Relaxed structures: P63/mmc Ti2InN(0001) on P63/mmc Ru(0001)

7 cells of Ti2InN(0001) on 9 of Ru(0001), with [1-540] along [11-20]; the film is strained by −0.1% and −0.1% in the plane and +0.2% along its normal. The learned potential PET-MAD placed the film on the substrate, for up to three pairs of terminations. DFT then relaxed up to 6 Å on each side of the interface, with the rest of the substrate held and the rest of the film rigid, and the same atoms of each slab alone.

The interface (14 In, 14 N, 54 Ru and 28 Ti atoms), relaxed in r2SCAN+rVV10:
110
Lattice="8.0975 0 0 -4.0488 7.0126 0 0 0 38.4" pbc="T T F"
Ru 0.001 1.557 6.988
Ru 2.7 1.557 6.988
Ru 5.399 1.557 6.988
Ru -1.349 3.895 6.988
Ru 1.35 3.895 6.988
Ru 4.05 3.895 6.988
Ru -2.698 6.232 6.988
Ru 0.001 6.232 6.988
Ru 2.7 6.232 6.988
Ru 1.35 0.779 9.04
Ru 4.049 0.779 9.04
Ru 6.748 0.779 9.04
Ru 0 3.117 9.04
Ru 2.699 3.117 9.04
Ru 5.399 3.117 9.04
Ru -1.349 5.455 9.04
Ru 1.35 5.455 9.04
Ru 4.049 5.455 9.04
Ru -0.001 1.557 11.192
Ru 2.699 1.557 11.192
Ru 5.398 1.557 11.192
Ru -1.35 3.895 11.192
Ru 1.349 3.895 11.192
Ru 4.048 3.895 11.192
Ru -2.7 6.232 11.192
Ru -0.001 6.232 11.192
Ru 2.699 6.232 11.192
Ru 4.061 0.762 13.35
Ru 2.71 3.104 13.34
Ru 5.422 3.09 13.342
Ru 4.079 5.442 13.345
Ru 1.371 5.45 13.35
Ru 1.367 0.762 13.357
Ru 6.777 0.763 13.355
Ru 0.022 3.098 13.354
Ru -1.321 5.434 13.356
Ru 5.415 1.533 15.437
Ru 2.697 1.563 15.445
Ru -1.351 3.879 15.445
Ru 1.34 3.899 15.439
Ru 4.058 3.884 15.426
Ru -2.678 6.233 15.447
Ru 2.73 6.223 15.45
Ru 0.008 1.55 15.46
Ru 0.012 6.233 15.46
Ru 5.366 3.058 17.522
Ru 2.682 3.189 17.528
Ru 4.15 5.403 17.549
Ru 6.768 0.738 17.599
Ru 1.365 0.797 17.603
Ru 3.997 0.781 17.578
Ru -0.004 3.125 17.59
Ru -1.282 5.402 17.591
Ru 1.365 5.5 17.588
Ti 5.135 0.584 19.796
Ti -0.082 1.569 19.808
Ti 2.816 2.471 19.813
Ti 5.767 3.652 19.812
Ti 0.5 4.57 19.808
Ti 3.288 5.608 19.795
Ti -1.838 6.569 19.785
N 4.566 2.255 20.942
N -0.083 6.245 20.948
N 6.857 0.245 20.996
N 1.642 1.22 20.998
N -0.654 3.236 20.987
N 2.233 4.204 20.95
N -3.012 5.255 20.957
Ti 3.965 3.901 22.041
Ti 3.402 0.893 22.061
Ti 6.275 1.906 22.061
Ti 1.074 2.902 22.062
Ti -1.24 4.919 22.067
Ti 1.648 5.9 22.065
Ti -3.553 6.902 22.059
In 5.116 0.569 24.446
In -0.09 1.571 24.446
In 2.802 2.573 24.446
In 5.694 3.574 24.446
In 0.489 4.576 24.446
In 3.381 5.578 24.446
In -1.825 6.58 24.446
Ti 3.378 0.897 26.803
Ti 6.27 1.899 26.803
Ti 1.064 2.9 26.803
Ti 3.956 3.902 26.803
Ti -1.249 4.904 26.803
Ti 1.643 5.906 26.803
Ti -3.563 6.908 26.803
N 6.848 0.228 27.908
N 1.643 1.23 27.908
N 4.535 2.232 27.908
N -0.671 3.234 27.908
N 2.221 4.236 27.908
N -2.985 5.237 27.908
N -0.093 6.239 27.908
Ti 5.114 0.56 29.019
Ti -0.092 1.562 29.019
Ti 2.8 2.563 29.019
Ti 5.692 3.565 29.019
Ti 0.487 4.567 29.019
Ti 3.378 5.569 29.019
Ti -1.827 6.571 29.019
In 3.384 0.88 31.475
In 6.276 1.882 31.475
In 1.071 2.883 31.475
In 3.962 3.885 31.475
In -1.243 4.887 31.475
In 1.649 5.889 31.475
In -3.557 6.891 31.475

The strained slab of P63/mmc Ti2InN(0001) alone (14 In, 14 N and 28 Ti atoms), relaxed in r2SCAN+rVV10:
56
Lattice="8.0975 0 0 -4.0488 7.0126 0 0 0 25.6" pbc="T T F"
Ti 5.081 0.567 6.964
Ti -0.124 1.569 6.964
Ti 2.768 2.571 6.964
Ti 5.66 3.572 6.964
Ti 0.454 4.574 6.964
Ti 3.346 5.576 6.964
Ti -1.859 6.578 6.964
N 6.824 0.225 8.062
N 1.619 1.227 8.062
N 4.511 2.229 8.062
N -0.695 3.231 8.062
N 2.197 4.233 8.062
N -3.008 5.234 8.062
N -0.116 6.236 8.062
Ti 3.36 0.891 9.17
Ti 6.252 1.893 9.17
Ti 1.046 2.895 9.17
Ti 3.938 3.897 9.17
Ti -1.268 4.899 9.17
Ti 1.624 5.9 9.17
Ti -3.581 6.902 9.17
In 5.087 0.564 11.56
In -0.119 1.565 11.56
In 2.773 2.567 11.56
In 5.665 3.569 11.56
In 0.46 4.571 11.56
In 3.352 5.573 11.56
In -1.854 6.574 11.56
Ti 3.349 0.891 13.918
Ti 6.241 1.893 13.918
Ti 1.035 2.895 13.918
Ti 3.927 3.897 13.918
Ti -1.278 4.899 13.918
Ti 1.614 5.9 13.918
Ti -3.592 6.902 13.918
N 6.819 0.223 15.022
N 1.613 1.225 15.022
N 4.505 2.227 15.022
N -0.7 3.228 15.022
N 2.192 4.23 15.022
N -3.014 5.232 15.022
N -0.122 6.234 15.022
Ti 5.085 0.555 16.133
Ti -0.121 1.556 16.133
Ti 2.771 2.558 16.133
Ti 5.663 3.56 16.133
Ti 0.457 4.562 16.133
Ti 3.349 5.564 16.133
Ti -1.856 6.565 16.133
In 3.355 0.875 18.589
In 6.247 1.876 18.589
In 1.041 2.878 18.589
In 3.933 3.88 18.589
In -1.272 4.882 18.589
In 1.62 5.884 18.589
In -3.586 6.885 18.589
